Relaxed crystal structures

FeAu (P4/nmm), relaxed in r2SCAN:
{"group": "P4/nmm", "origin": 2, "cell": {"a": 3.044, "c": 6.44}, "sites": [["Fe", "2c", 0.25, 0.25, 0.0986], ["Au", "2c", 0.25, 0.25, 0.6519]]}

Fe2PdAu (Pmma), relaxed in r2SCAN:
{"group": "Pmma", "cell": {"a": 4.149, "b": 4.056, "c": 6.81}, "sites": [["Fe", "2e", 0.25, 0, 0.1059], ["Fe", "2f", 0.25, 0.5, 0.8938], ["Pd", "2e", 0.25, 0, 0.6575], ["Au", "2f", 0.25, 0.5, 0.3556]]}

FeRh (P4/nmm), relaxed in r2SCAN:
{"group": "P4/nmm", "origin": 2, "cell": {"a": 2.916, "c": 6.239}, "sites": [["Fe", "2c", 0.25, 0.25, 0.1185], ["Rh", "2c", 0.25, 0.25, 0.6477]]}

FeCu (P4/nmm), relaxed in r2SCAN:
{"group": "P4/nmm", "origin": 2, "cell": {"a": 2.934, "c": 5.474}, "sites": [["Fe", "2c", 0.25, 0.25, 0.1205], ["Cu", "2c", 0.25, 0.25, 0.6214]]}

Fe2PdCu (P4mm), relaxed in r2SCAN:
{"group": "P4mm", "cell": {"a": 2.944, "c": 5.871}, "sites": [["Fe", "1a", 0, 0, 0], ["Fe", "1b", 0.5, 0.5, 0.2347], ["Pd", "1a", 0, 0, 0.5007], ["Cu", "1b", 0.5, 0.5, 0.7677]]}

Fe4Pt3Au (I4/mmm), relaxed in r2SCAN:
{"group": "I4/mmm", "cell": {"a": 5.465, "c": 7.585}, "sites": [["Fe", "8f", 0.25, 0.25, 0.25], ["Au", "2a", 0, 0, 0], ["Pt", "2b", 0, 0, 0.5], ["Pt", "4c", 0, 0.5, 0]]}
